Relaxed structures: WSi2N4 on HfS2

In the stack, the two sheets are strained by up to about 3% to share a cell.

The stack (Hf4N28S8Si14W7), relaxed in r2SCAN+rVV10:
61
Lattice="7.4614 0 0 -3.7307 6.4617 0 0 0 27.1615" pbc="T T F"
S 0 2.153 7.053
S 3.73 2.154 7.052
S -1.866 5.386 7.052
S 1.866 5.385 7.053
Hf 0 0 8.442
Hf 3.731 0 8.441
Hf -1.866 3.232 8.441
Hf 1.865 3.23 8.441
S 1.867 1.076 9.833
S 5.595 1.077 9.832
S -0.002 4.306 9.826
S 3.731 4.31 9.831
N 3.509 0.785 13.143
N 0.842 1.71 13.146
N 5.639 2.633 13.143
N 2.973 3.553 13.148
N -2.354 5.401 13.141
N 2.442 6.323 13.145
N 0.311 4.479 13.154
Si 1.908 0.478 13.665
Si -0.757 1.401 13.667
Si 4.04 2.323 13.667
Si 1.375 3.247 13.672
Si -1.289 4.17 13.668
Si 3.508 5.092 13.666
Si 0.844 6.017 13.67
N 1.909 0.478 15.395
N -0.757 1.401 15.396
N 4.041 2.323 15.396
N 1.376 3.247 15.399
N -1.29 4.17 15.397
N 3.508 5.093 15.395
N 0.844 6.017 15.398
W 0.31 0.17 16.675
W 5.106 1.093 16.677
W 2.442 2.016 16.676
W -0.223 2.939 16.676
W 4.573 3.862 16.676
W 1.909 4.786 16.677
W -0.756 5.709 16.676
N 1.909 0.477 17.954
N -0.756 1.401 17.955
N 4.04 2.324 17.955
N 1.376 3.247 17.955
N -1.289 4.17 17.954
N 3.508 5.093 17.954
N 0.843 6.017 17.955
Si 1.908 0.477 19.684
Si -0.755 1.401 19.684
Si 4.04 2.324 19.685
Si 1.376 3.247 19.684
Si -1.288 4.17 19.684
Si 3.508 5.093 19.684
Si 0.843 6.017 19.684
N 3.507 0.785 20.207
N 0.843 1.709 20.207
N 5.64 2.632 20.207
N 2.975 3.555 20.206
N 0.311 4.478 20.207
N -2.354 5.4 20.207
N 2.442 6.324 20.207
